Relaxed structures from a DFT study of interstitial H in amorphous In-Ga oxide (In:Ga = 1:2)

They can include metastable forms and reference structures, such as a clean host or a free molecule. Learned potentials proposed many of the starting structures, and made any amorphous part.

A periodic cell (Ga48HIn24O108, charge -1), relaxed in r2SCAN:
181
Lattice="13.1035 0 0 0 13.1035 0 0 0 13.1035" pbc="T T T"
O 5.348 1.116 0.03
O 3.118 9.992 0.049
In 9.291 10.306 0.206
Ga 4.422 6.093 0.314
O 0.71 8.263 0.443
O 6.436 6.558 0.781
O 0.549 11.199 0.838
Ga 3.324 1.278 1.002
O 5.981 3.432 1.025
O 10.86 0.732 1.076
O 8.542 8.595 1.109
O 5.931 9.489 1.079
O 8.573 2.758 1.156
In 7.782 4.833 1.227
O 3.603 7.724 1.205
O 9.751 5.96 1.26
In 6.876 1.521 1.442
Ga 11.717 5.316 1.486
Ga 0.406 3.079 1.589
Ga 4.161 9.482 1.563
O 11.055 9.986 1.578
O 9.08 11.783 1.631
O 11.577 3.415 1.691
Ga 6.881 8.07 1.836
Ga 10.168 2.28 1.926
O 1.678 1.844 2.015
O 4.238 5.317 2
In 10.208 7.972 2.185
O 0.438 4.79 2.277
O 12.034 6.953 2.343
Ga 0.571 7.849 2.28
In 11.027 12.019 2.331
O 6.81 12.835 2.484
O 4.123 0.909 2.567
Ga 5.248 3.817 2.713
In 1.257 11.099 2.825
O 3.201 10.165 2.938
Ga 3.631 6.756 3.024
O 6.937 4.828 3.133
O 1.8 6.87 3.24
Ga 8.128 11.815 3.196
O 0.222 9.344 3.303
O 4.893 8.152 3.395
O 12.684 12.418 3.381
O 6.437 2.315 3.537
O 7.604 7.636 3.471
Ga 2.755 1.569 3.685
O 9.649 2.248 3.704
O 3.739 3.273 3.701
O 2.083 12.697 3.871
In 5.583 0.377 4.033
Ga 0.616 5.49 4.016
O 10.098 8.591 4.195
O 7.597 10.369 4.208
O 9.735 12.305 4.171
Ga 4.329 9.55 4.491
In 7.998 3.421 4.574
In 6.359 6.368 4.59
O 4.31 5.973 4.67
O 4.959 11.372 4.691
O 1.303 1.814 4.842
Ga 0.388 0.118 4.852
O 12.443 4.101 4.901
Ga 8.353 8.717 4.895
In 12.037 8.902 4.905
O 12.831 6.835 5.02
Ga 3.631 4.349 5.193
O 3.962 0.878 5.291
In 10.163 1.04 5.337
O 1.815 4.695 5.281
O 9.749 5.244 5.266
O 7.12 12.834 5.379
H 6.871 4.702 5.454
In 3.065 11.969 5.588
O 2.88 9.787 5.661
O 11.594 10.834 5.715
Ga 6.524 11.009 5.722
Ga 0.728 3.255 5.771
Ga 9.861 11.289 5.803
O 12.135 0.928 5.934
O 5.766 9.197 5.868
Ga 11.371 4.928 6.135
O 7.673 7.286 6.1
O 8.605 2.132 6.233
O 1.024 12.134 6.233
O 8.827 9.909 6.44
O 4.539 3.574 6.538
Ga 8.791 5.877 6.688
Ga 0.44 7.133 6.73
Ga 4.5 1.777 6.79
O 12.877 8.824 6.831
O 9.456 12.716 6.907
Ga 7.65 0.461 7.045
O 2.225 7.432 7.182
O 7.874 4.421 7.401
O 12.618 5.72 7.427
O 5.279 6.422 7.372
Ga 5.956 8.217 7.411
Ga 2.725 9.249 7.384
In 12.902 10.903 7.384
O 0.483 2.872 7.55
O 10.667 3.971 7.577
O 6.777 11.349 7.595
O 3.637 11.924 7.559
O 5.96 1.1 7.652
Ga 12.631 1.313 7.734
Ga 3.48 6.297 7.925
Ga 9.2 2.868 7.99
O 3.152 1.59 8.078
O 2.533 4.752 8.079
O 9.806 6.423 8.118
Ga 6.391 5.08 8.227
O 4.314 8.942 8.33
Ga 8.328 10.231 8.26
O 10.992 1.545 8.426
O 1.52 10.134 8.496
O 7.213 8.776 8.615
Ga 2.575 13.038 8.641
O 0.656 0.065 8.707
O 8.314 1.315 8.707
In 0.545 4.577 8.866
In 5.14 11.356 8.962
O 11.671 11.402 9.025
O 5.574 3.761 9.103
In 3.572 3.288 9.194
Ga 10.478 4.997 9.236
O 9.798 9.235 9.192
In 10.173 13.068 9.342
O 7.086 6.17 9.53
O 8.721 11.576 9.506
In 6.465 1.871 9.637
In 8.724 7.51 9.557
O 9.168 3.755 9.731
O 3.707 6.625 9.731
O 3.451 12.208 10.05
O 12.018 4.197 10.112
O 0.732 6.373 10.159
Ga 4.197 8.438 10.249
Ga 1.157 9.791 10.237
Ga 11.025 10.116 10.179
O 6.199 12.847 10.367
O 2.1 4.026 10.587
O 5.225 10 10.56
Ga 0.371 13.098 10.6
O 4.53 2.105 10.731
O 10.324 6.354 10.695
Ga 2.392 5.903 10.823
O 12.599 9.078 10.752
O 1.713 1.176 10.907
O 11.777 0.383 11.05
O 2.431 8.698 10.961
Ga 7.82 12.226 10.988
O 0.984 11.386 11.226
O 9.11 0.363 11.391
In 12.263 6.967 11.369
In 4.386 0.157 11.521
O 7.065 2.682 11.515
Ga 8.74 3.392 11.482
In 6.559 6.083 11.486
O 8.061 7.756 11.636
O 5.093 7.659 11.768
Ga 1.894 2.682 11.873
Ga 11.958 3.74 11.9
O 10.79 10.754 11.908
O 10.401 2.761 12.137
O 4.994 4.864 12.072
In 6.426 9.249 12.097
O 7.651 10.888 12.194
Ga 10.591 0.873 12.349
O 8.358 5.084 12.275
Ga 5.224 2.993 12.374
O 2.662 6.324 12.541
Ga 9.507 6.736 12.483
O 0.299 2.935 12.784
O 12.06 5.362 12.76
O 10.934 7.962 12.77
Ga 2.448 8.189 12.834
Ga 1.99 11.414 12.822
O 3.294 2.792 13.042
In 12.328 9.745 13.023
O 2.992 12.879 13.077

A periodic cell (Ga48HIn24O108, charge -1), relaxed in HSE06:
181
Lattice="13.1035 0 0 0 13.1035 0 0 0 13.1035" pbc="T T T"
O 5.386 1.112 0.009
O 3.141 9.98 0.067
In 9.29 10.307 0.206
Ga 4.392 6.081 0.297
O 0.72 8.277 0.463
O 6.454 6.538 0.782
O 0.57 11.189 0.834
Ga 3.259 1.266 1.011
O 5.986 3.423 1.009
O 10.829 0.722 1.068
O 8.569 8.605 1.131
O 5.933 9.466 1.07
O 8.555 2.745 1.188
In 7.787 4.817 1.225
O 3.608 7.704 1.181
O 9.75 5.962 1.267
In 6.862 1.502 1.433
Ga 11.711 5.316 1.492
Ga 0.391 3.084 1.584
Ga 4.167 9.444 1.611
O 11.065 10.004 1.574
O 9.074 11.755 1.646
O 11.567 3.409 1.691
Ga 6.906 8.059 1.807
Ga 10.163 2.272 1.922
O 1.651 1.842 2.017
O 4.229 5.315 1.98
In 10.244 7.988 2.17
O 0.417 4.782 2.289
O 12.041 6.952 2.344
Ga 0.577 7.848 2.295
In 11.008 12.021 2.338
O 6.809 12.825 2.486
O 4.082 0.877 2.556
Ga 5.219 3.812 2.667
In 1.238 11.095 2.826
O 3.173 10.203 2.929
Ga 3.647 6.757 3.012
O 6.922 4.78 3.116
O 1.816 6.853 3.223
Ga 8.12 11.809 3.206
O 0.214 9.338 3.318
O 4.809 8.22 3.351
O 12.667 12.416 3.374
O 6.383 2.263 3.497
O 7.541 7.644 3.476
Ga 2.746 1.555 3.693
O 9.643 2.235 3.703
O 3.732 3.262 3.666
O 2.054 12.685 3.894
In 5.54 0.324 4.009
Ga 0.63 5.486 4.021
O 10.085 8.605 4.171
O 7.593 10.378 4.234
O 9.722 12.315 4.172
In 7.925 3.298 4.499
Ga 4.286 9.567 4.501
O 4.389 5.953 4.625
In 6.434 6.291 4.595
O 4.928 11.373 4.711
O 1.3 1.809 4.846
Ga 0.371 0.114 4.85
O 12.478 4.118 4.927
Ga 8.343 8.714 4.886
In 12.016 8.891 4.905
O 12.88 6.852 5.014
Ga 3.658 4.345 5.154
O 3.955 0.872 5.287
In 10.17 1.048 5.347
O 1.85 4.688 5.266
O 9.881 5.438 5.304
O 7.078 12.835 5.386
H 7.016 4.635 5.451
In 3.031 11.979 5.613
O 2.856 9.805 5.682
O 11.568 10.816 5.721
Ga 6.497 11.004 5.732
Ga 0.756 3.258 5.776
Ga 9.841 11.292 5.8
O 12.131 0.944 5.926
O 5.734 9.188 5.859
O 7.68 7.275 6.078
O 8.59 2.148 6.205
Ga 11.416 4.956 6.162
O 0.987 12.136 6.244
O 8.829 9.906 6.447
O 4.566 3.561 6.48
Ga 8.848 5.922 6.7
Ga 0.455 7.146 6.725
Ga 4.507 1.778 6.781
O 12.852 8.816 6.823
O 9.434 12.739 6.877
Ga 7.653 0.51 7.014
O 2.235 7.432 7.177
O 7.893 4.479 7.409
O 12.654 5.73 7.439
O 5.285 6.423 7.396
Ga 5.933 8.23 7.407
Ga 2.718 9.249 7.396
In 12.885 10.879 7.375
O 0.492 2.876 7.549
O 5.959 1.088 7.648
O 10.657 3.983 7.577
O 6.734 11.286 7.6
O 3.614 11.936 7.574
Ga 12.653 1.306 7.731
Ga 3.484 6.302 7.936
Ga 9.142 2.948 7.967
O 3.173 1.611 8.082
O 2.548 4.753 8.098
O 9.81 6.442 8.175
Ga 6.409 5.105 8.263
O 4.301 8.928 8.333
Ga 8.311 10.213 8.258
O 11.027 1.518 8.432
O 1.493 10.106 8.497
O 7.22 8.739 8.597
O 0.677 0.08 8.723
O 8.312 1.373 8.673
Ga 2.583 13.069 8.659
In 0.554 4.574 8.869
O 5.581 3.738 9.049
In 5.133 11.381 8.967
O 11.667 11.384 9.016
In 3.585 3.297 9.204
Ga 10.488 5.005 9.249
O 9.761 9.245 9.245
In 10.18 13.07 9.328
O 8.706 11.608 9.454
In 6.468 1.867 9.628
O 7.089 6.159 9.587
In 8.714 7.509 9.595
O 9.172 3.78 9.732
O 3.691 6.635 9.737
O 12.026 4.205 10.114
O 3.478 12.247 10.055
O 0.715 6.363 10.177
Ga 1.153 9.792 10.244
Ga 11.031 10.11 10.187
Ga 4.193 8.44 10.253
O 6.207 12.855 10.368
O 5.226 10.001 10.541
O 2.111 4.029 10.587
Ga 0.385 13.098 10.611
O 4.544 2.117 10.729
O 10.331 6.355 10.729
Ga 2.379 5.909 10.818
O 12.601 9.076 10.765
O 1.711 1.189 10.915
O 2.433 8.709 10.968
Ga 7.83 12.219 10.963
O 11.794 0.361 11.069
O 1.013 11.388 11.227
O 9.13 0.344 11.362
In 12.259 6.967 11.385
In 4.401 0.18 11.53
O 7.073 2.689 11.49
Ga 8.739 3.406 11.469
In 6.57 6.102 11.538
O 8.067 7.759 11.669
O 5.105 7.669 11.759
Ga 1.894 2.692 11.872
Ga 11.952 3.746 11.9
O 10.792 10.727 11.919
O 10.396 2.76 12.129
O 5.003 4.865 12.074
In 6.402 9.274 12.095
O 7.671 10.873 12.162
Ga 10.593 0.873 12.335
O 8.364 5.077 12.292
Ga 5.238 2.987 12.369
O 2.652 6.33 12.529
Ga 9.517 6.735 12.502
O 0.3 2.953 12.781
O 12.056 5.359 12.769
O 10.953 7.954 12.797
Ga 2.449 8.198 12.839
Ga 2.016 11.395 12.829
O 3.297 2.765 13.039
In 12.335 9.747 13.036
O 2.998 12.879 13.062

A periodic cell (Ga48HIn24O108, charge -1), relaxed in r2SCAN:
181
Lattice="13.1035 0 0 0 13.1035 0 0 0 13.1035" pbc="T T T"
O 3.102 9.991 0.034
In 9.287 10.336 0.184
Ga 4.474 6.146 0.263
O 0.682 8.248 0.45
O 6.427 6.519 0.83
O 0.541 11.183 0.853
Ga 3.24 1.27 1.005
O 5.98 3.46 1.048
O 8.532 8.574 0.998
O 10.904 0.695 1.05
O 5.925 9.479 1.077
O 8.571 2.735 1.234
O 3.599 7.76 1.224
O 9.707 5.95 1.289
In 6.881 1.497 1.369
In 7.748 4.819 1.382
Ga 11.673 5.311 1.495
Ga 4.153 9.522 1.529
Ga 0.374 3.082 1.578
O 11.558 3.404 1.611
O 11.037 9.975 1.55
O 9.076 11.791 1.625
Ga 6.897 8.058 1.791
Ga 10.201 2.222 1.923
O 4.121 5.335 1.917
O 1.627 1.828 2.005
In 10.164 7.974 2.168
O 0.387 4.777 2.31
Ga 0.526 7.837 2.281
In 11.028 12.004 2.33
O 11.99 6.95 2.358
O 6.808 12.833 2.466
O 4.053 0.868 2.551
Ga 5.113 3.906 2.676
In 1.244 11.084 2.842
O 3.211 10.159 2.936
Ga 3.579 6.755 2.996
Ga 8.12 11.814 3.19
O 6.685 4.851 3.337
O 1.753 6.868 3.251
O 0.207 9.332 3.313
O 6.188 2.225 3.415
O 7.662 7.636 3.396
O 12.671 12.395 3.41
O 4.89 8.102 3.472
Ga 2.722 1.568 3.684
O 9.889 2.13 3.718
O 3.639 3.285 3.672
H 6.956 2.582 3.89
O 2.067 12.681 3.891
In 5.497 0.244 3.981
Ga 0.591 5.48 4.041
O 10.094 8.677 4.155
O 7.506 10.381 4.182
O 9.723 12.217 4.174
Ga 4.28 9.549 4.497
In 6.234 6.534 4.566
O 4.227 5.955 4.658
O 4.923 11.378 4.697
O 1.27 1.807 4.838
In 8.666 3.782 4.769
Ga 8.341 8.794 4.804
Ga 0.383 0.101 4.87
In 12.027 8.89 4.913
O 12.401 4.112 4.957
O 12.814 6.815 5.083
Ga 3.581 4.333 5.193
O 3.959 0.886 5.291
In 10.22 0.938 5.333
O 1.771 4.681 5.316
O 9.925 5.541 5.307
O 7.106 12.856 5.383
In 3.047 11.987 5.619
O 2.821 9.807 5.657
O 11.627 10.839 5.711
Ga 6.498 11.032 5.745
Ga 0.686 3.232 5.783
Ga 9.886 11.248 5.816
O 5.658 9.262 5.899
O 12.17 0.895 6.008
O 7.596 7.476 5.995
Ga 11.463 5.051 6.228
O 1.033 12.16 6.281
O 8.821 2.152 6.38
O 8.808 9.911 6.421
O 4.559 3.587 6.507
O 7.46 4.834 6.55
Ga 8.761 6.15 6.599
Ga 4.555 1.783 6.77
Ga 0.45 7.17 6.776
O 12.822 8.824 6.863
O 9.491 12.677 6.921
Ga 7.718 0.499 7.03
O 2.218 7.484 7.207
O 5.2 6.503 7.318
Ga 5.897 8.274 7.419
Ga 2.735 9.301 7.396
In 12.908 10.894 7.39
O 12.647 5.775 7.533
O 6.045 1.16 7.625
O 0.494 2.861 7.577
O 10.689 3.987 7.577
O 6.761 11.317 7.613
O 3.658 11.901 7.575
Ga 12.719 1.262 7.763
Ga 3.443 6.32 7.925
Ga 6.338 5.073 7.976
O 3.214 1.583 8.079
Ga 9.588 2.557 8.129
O 2.545 4.751 8.073
O 9.744 6.407 8.089
Ga 8.311 10.207 8.242
O 4.297 8.996 8.375
O 11.091 1.458 8.549
O 1.51 10.14 8.511
O 7.19 8.755 8.617
O 0.698 0.043 8.749
Ga 2.615 13.036 8.652
O 8.39 1.175 8.776
In 0.562 4.55 8.91
O 5.662 3.762 8.998
In 5.14 11.305 8.999
O 11.679 11.355 9.035
O 9.809 9.18 9.135
In 3.639 3.313 9.167
Ga 10.443 4.987 9.217
O 7.139 6.044 9.363
In 10.208 12.939 9.422
In 8.697 7.491 9.543
O 8.713 11.486 9.539
In 6.528 1.87 9.62
O 9.131 3.697 9.646
O 3.71 6.622 9.733
O 11.992 4.172 10.115
O 3.45 12.182 10.068
O 0.733 6.341 10.191
Ga 1.152 9.773 10.245
Ga 11.023 10.036 10.158
Ga 4.185 8.419 10.288
O 6.185 12.84 10.354
O 2.136 4.021 10.571
O 5.227 9.954 10.61
Ga 0.404 13.085 10.636
O 4.571 2.135 10.7
O 10.288 6.309 10.661
O 12.6 9.037 10.74
Ga 2.401 5.901 10.84
O 1.748 1.163 10.934
O 2.419 8.676 10.976
Ga 7.79 12.194 10.98
O 11.8 0.338 11.068
O 0.973 11.361 11.243
In 6.557 5.962 11.325
O 9.127 0.275 11.414
In 12.228 6.931 11.356
In 4.371 0.19 11.503
O 7.083 2.674 11.506
Ga 8.743 3.408 11.461
O 8.004 7.671 11.578
O 5.118 7.575 11.78
Ga 1.903 2.697 11.862
Ga 11.939 3.728 11.911
O 10.786 10.714 11.87
O 4.988 4.843 12.035
O 10.382 2.73 12.096
In 6.455 9.179 12.103
O 7.619 10.866 12.197
Ga 10.597 0.846 12.345
O 8.327 5.058 12.298
Ga 5.23 2.993 12.379
Ga 9.452 6.703 12.492
O 2.679 6.333 12.551
O 10.895 7.925 12.732
O 0.308 2.951 12.766
O 12.021 5.353 12.766
Ga 1.976 11.413 12.834
Ga 2.419 8.183 12.857
O 3.298 2.775 13.039
In 12.315 9.729 13.007
O 5.363 1.127 13.099
O 2.998 12.866 13.074

A periodic cell (Ga48HIn24O108, charge -1), relaxed in HSE06:
181
Lattice="13.1035 0 0 0 13.1035 0 0 0 13.1035" pbc="T T T"
O 3.124 9.996 0.042
In 9.282 10.368 0.195
Ga 4.441 6.144 0.254
O 0.686 8.276 0.459
O 6.443 6.505 0.797
O 0.574 11.175 0.847
O 10.899 0.646 0.972
Ga 3.202 1.261 1.026
O 8.561 8.602 1.008
O 5.988 3.455 1.054
O 5.93 9.459 1.061
O 3.594 7.762 1.213
O 8.573 2.697 1.257
O 9.706 5.965 1.301
In 6.864 1.51 1.426
In 7.758 4.798 1.43
O 11.553 3.399 1.543
Ga 11.66 5.314 1.49
Ga 4.163 9.505 1.544
O 11.043 10.014 1.545
Ga 0.364 3.089 1.565
Ga 6.924 8.045 1.746
O 9.059 11.783 1.661
Ga 10.232 2.173 1.857
O 4.065 5.337 1.889
O 1.612 1.835 2.011
In 10.192 8.002 2.148
O 0.34 4.763 2.332
O 11.989 6.958 2.343
Ga 0.521 7.842 2.282
In 11.005 12.031 2.348
O 6.811 12.855 2.516
O 4.05 0.872 2.557
Ga 5.076 3.932 2.646
In 1.238 11.08 2.84
O 3.21 10.173 2.93
Ga 3.566 6.756 2.987
O 1.743 6.852 3.222
Ga 8.108 11.811 3.227
O 6.572 4.926 3.267
O 0.206 9.332 3.318
O 7.627 7.663 3.376
O 12.664 12.381 3.406
O 6.187 2.253 3.455
O 4.846 8.117 3.457
O 10.147 1.963 3.644
Ga 2.723 1.569 3.696
O 3.627 3.29 3.653
H 6.902 2.68 3.943
O 2.06 12.669 3.898
In 5.495 0.262 4.013
Ga 0.585 5.48 4.046
O 10.092 8.682 4.133
O 7.511 10.382 4.225
O 9.713 12.188 4.198
In 8.914 3.832 4.502
In 6.22 6.558 4.536
Ga 4.262 9.554 4.5
O 4.222 5.966 4.648
O 4.911 11.382 4.719
O 1.268 1.798 4.842
Ga 8.341 8.768 4.803
Ga 0.382 0.089 4.866
In 12.015 8.886 4.906
O 12.404 4.127 4.987
O 12.849 6.836 5.069
Ga 3.58 4.342 5.169
O 3.948 0.884 5.3
In 10.255 0.901 5.337
O 1.77 4.671 5.3
O 10.008 5.645 5.359
O 7.09 12.847 5.409
In 3.035 11.989 5.635
O 2.822 9.818 5.672
O 11.601 10.815 5.722
Ga 0.688 3.229 5.782
Ga 6.475 11.016 5.76
Ga 9.863 11.224 5.835
O 7.605 7.423 5.949
O 5.644 9.219 5.876
O 12.189 0.877 6.021
O 8.883 2.141 6.334
Ga 11.487 5.073 6.267
O 1.017 12.125 6.265
O 8.816 9.873 6.442
O 4.502 3.583 6.496
Ga 8.754 6.094 6.61
O 7.483 4.796 6.669
Ga 4.543 1.798 6.775
Ga 0.469 7.181 6.758
O 12.829 8.824 6.837
O 9.484 12.669 6.92
Ga 7.745 0.607 6.97
O 2.23 7.481 7.199
O 5.199 6.501 7.368
Ga 5.86 8.28 7.424
Ga 2.721 9.298 7.402
In 12.898 10.877 7.376
O 12.679 5.798 7.54
O 6.05 1.177 7.598
O 0.492 2.87 7.578
O 10.721 4 7.6
O 6.693 11.197 7.621
O 3.629 11.918 7.593
Ga 12.723 1.269 7.769
Ga 3.442 6.321 7.944
O 3.225 1.595 8.101
Ga 9.599 2.581 8.096
O 2.532 4.764 8.112
Ga 6.365 5.098 8.05
O 9.712 6.391 8.127
Ga 8.28 10.158 8.246
O 4.277 8.999 8.38
O 11.083 1.451 8.525
O 1.483 10.117 8.512
O 7.188 8.687 8.601
O 0.708 0.052 8.745
O 8.382 1.219 8.735
Ga 2.621 13.062 8.681
In 0.552 4.557 8.916
O 5.635 3.745 8.977
In 5.117 11.315 9.004
O 11.651 11.329 9.006
In 3.633 3.321 9.18
Ga 10.439 4.992 9.234
O 9.767 9.165 9.201
In 10.177 12.924 9.334
O 7.124 6.02 9.476
O 8.684 11.487 9.486
In 6.522 1.881 9.597
O 9.149 3.696 9.645
In 8.676 7.462 9.574
O 3.678 6.643 9.746
O 11.998 4.182 10.126
O 3.472 12.217 10.088
O 0.711 6.339 10.215
Ga 11.011 10.035 10.166
Ga 4.178 8.42 10.297
Ga 1.14 9.776 10.251
O 6.19 12.846 10.337
O 2.141 4.026 10.584
O 5.234 9.949 10.592
Ga 0.407 13.083 10.628
O 4.576 2.135 10.707
O 10.289 6.308 10.691
Ga 2.381 5.904 10.842
O 12.593 9.046 10.754
O 1.729 1.173 10.931
Ga 7.791 12.184 10.944
O 11.799 0.314 11.017
O 2.417 8.701 10.986
O 0.992 11.369 11.241
O 9.135 0.259 11.343
Ga 8.746 3.418 11.447
In 6.576 5.978 11.436
In 12.218 6.937 11.368
In 4.41 0.206 11.521
O 7.086 2.698 11.466
O 8.013 7.676 11.618
O 5.115 7.591 11.785
Ga 1.917 2.695 11.862
Ga 11.937 3.731 11.922
O 10.782 10.7 11.883
O 10.384 2.718 12.077
O 4.988 4.84 12.055
In 6.448 9.194 12.09
O 7.635 10.86 12.171
Ga 10.597 0.827 12.274
O 8.351 5.041 12.339
Ga 5.259 2.984 12.378
O 2.665 6.354 12.542
Ga 9.466 6.698 12.511
O 0.326 2.972 12.759
O 12.015 5.358 12.767
O 10.913 7.92 12.756
Ga 2.004 11.413 12.828
Ga 2.418 8.202 12.859
O 3.312 2.737 13.039
In 12.316 9.744 13.018
O 5.434 1.125 13.088
O 3.017 12.875 13.067

A periodic cell (Ga48HIn24O108, charge -1), relaxed in r2SCAN:
181
Lattice="13.1035 0 0 0 13.1035 0 0 0 13.1035" pbc="T T T"
O 5.622 1.189 0.01
O 3.005 10.086 0.017
O 2.89 12.996 0.026
Ga 4.545 6.257 0.167
In 9.211 10.456 0.347
O 0.678 8.278 0.526
O 8.599 8.447 0.82
O 6.451 6.494 0.905
O 0.458 11.188 0.896
O 5.985 9.418 0.952
O 10.799 0.748 1.147
Ga 2.936 1.401 1.116
O 3.716 7.914 1.171
O 5.909 3.527 1.254
In 7.762 4.827 1.315
O 8.495 2.807 1.363
Ga 11.629 5.384 1.45
O 9.68 5.982 1.353
Ga 4.171 9.786 1.482
Ga 0.294 3.157 1.582
O 10.94 9.953 1.622
O 11.5 3.473 1.653
Ga 6.928 8.078 1.731
In 6.708 1.653 1.79
O 4.05 5.451 1.803
O 9.015 11.78 1.914
Ga 10.136 2.306 2.006
O 1.454 1.875 2.079
O 0.367 4.864 2.277
O 11.936 7.003 2.344
Ga 0.49 7.864 2.344
In 10.059 7.956 2.334
O 4.137 0.988 2.434
In 11.009 12.008 2.438
In 4.847 12.08 2.469
O 6.745 12.911 2.632
Ga 5.065 4.255 2.78
Ga 3.576 6.906 2.862
In 1.234 11.031 2.886
O 2.99 9.801 3.011
O 1.773 6.908 3.278
O 7.778 7.764 3.32
O 6.932 4.852 3.39
O 0.095 9.347 3.358
O 12.725 12.414 3.419
O 4.93 8.058 3.572
Ga 8.07 12.067 3.552
O 3.819 3.237 3.737
O 9.79 2.292 3.817
O 2.216 12.642 3.843
Ga 3.074 1.483 3.914
O 6.751 2.237 3.951
Ga 0.628 5.486 4.033
O 7.505 10.423 4.242
O 10.108 8.652 4.294
O 9.826 12.352 4.319
H 6.686 1.375 4.406
O 4.463 5.702 4.351
In 6.325 6.624 4.495
Ga 4.201 9.488 4.548
O 4.859 11.303 4.595
Ga 0.488 0.143 4.833
In 8.212 3.525 4.764
O 1.454 1.79 4.864
O 12.507 4.072 4.904
Ga 8.359 8.902 4.89
In 12.031 8.919 5.011
O 9.78 5.191 5.144
O 12.778 6.784 5.085
Ga 3.663 4.317 5.24
O 1.862 4.696 5.295
O 4.059 0.833 5.374
In 10.264 1.064 5.413
O 7.29 12.791 5.394
Ga 6.413 11.111 5.715
In 3.127 12.017 5.694
Ga 0.792 3.215 5.762
O 2.809 9.828 5.757
O 11.671 10.873 5.792
O 7.647 7.468 5.927
O 5.646 9.293 5.946
Ga 9.948 11.329 5.944
O 12.243 0.983 5.954
Ga 11.399 4.922 6.092
O 1.067 12.167 6.238
O 7.339 4.811 6.348
O 8.75 2.146 6.42
Ga 8.744 6.041 6.41
O 8.875 9.962 6.489
O 4.673 3.62 6.564
Ga 4.629 1.777 6.795
Ga 0.364 7.121 6.812
O 12.832 8.817 6.935
Ga 7.738 0.403 7.099
O 9.59 12.742 7.052
O 5.128 6.508 7.23
O 2.149 7.439 7.218
O 10.718 3.89 7.492
O 12.572 5.681 7.494
Ga 5.834 8.291 7.458
Ga 2.664 9.252 7.454
In 12.957 10.951 7.452
O 0.559 2.854 7.552
O 6.753 11.385 7.624
O 6.102 1.166 7.679
Ga 12.748 1.283 7.744
O 3.657 11.953 7.685
Ga 6.219 5.005 7.801
O 9.762 6.367 7.841
Ga 3.406 6.327 7.956
O 3.282 1.636 8.125
O 2.576 4.717 8.061
Ga 9.59 2.533 8.157
Ga 8.295 10.226 8.281
O 4.237 8.913 8.4
O 11.129 1.453 8.55
O 7.19 8.75 8.59
O 1.501 10.151 8.573
O 0.704 0.031 8.725
Ga 2.654 0.029 8.773
O 8.418 1.179 8.842
In 0.6 4.531 8.884
O 5.678 3.811 9.042
Ga 10.55 4.992 9.054
O 7.146 6.023 9.137
In 5.16 11.408 9.073
O 11.691 11.366 9.115
O 9.8 9.2 9.162
In 3.665 3.333 9.254
In 8.762 7.426 9.383
In 10.223 12.953 9.467
O 9.198 3.751 9.593
O 8.7 11.503 9.581
In 6.552 1.899 9.674
O 3.699 6.596 9.755
O 12.04 4.1 10.061
O 0.711 6.357 10.134
Ga 10.985 10.052 10.235
O 3.504 12.293 10.192
Ga 4.165 8.409 10.303
Ga 1.135 9.815 10.316
O 10.37 6.316 10.375
O 6.214 12.878 10.419
Ga 0.363 0.029 10.617
O 2.15 4.079 10.604
O 5.228 9.944 10.586
O 1.685 1.266 10.817
O 4.617 2.155 10.773
O 12.591 9.076 10.804
Ga 2.347 5.963 10.87
O 2.408 8.68 10.996
Ga 7.813 12.224 11.042
O 11.785 0.389 11.138
In 6.568 5.854 11.094
O 0.965 11.442 11.245
In 12.16 6.918 11.26
Ga 8.812 3.532 11.409
O 7.977 7.652 11.407
O 9.147 0.296 11.46
O 7.125 2.877 11.46
In 4.444 0.242 11.675
O 5.181 7.511 11.716
Ga 1.893 2.727 11.857
Ga 11.953 3.746 11.866
In 6.522 9.147 12.003
O 10.719 10.707 11.961
O 10.377 2.787 12.125
O 5.08 4.835 12.08
O 7.608 10.893 12.249
O 8.376 5.179 12.266
Ga 10.576 0.906 12.418
Ga 5.294 2.993 12.47
O 2.699 6.412 12.56
Ga 9.283 6.949 12.642
O 10.89 7.896 12.622
O 12.018 5.365 12.727
O 0.293 2.967 12.766
Ga 2.405 8.257 12.914
Ga 1.88 11.511 12.876
O 3.292 2.761 13.041
In 12.232 9.671 13.077
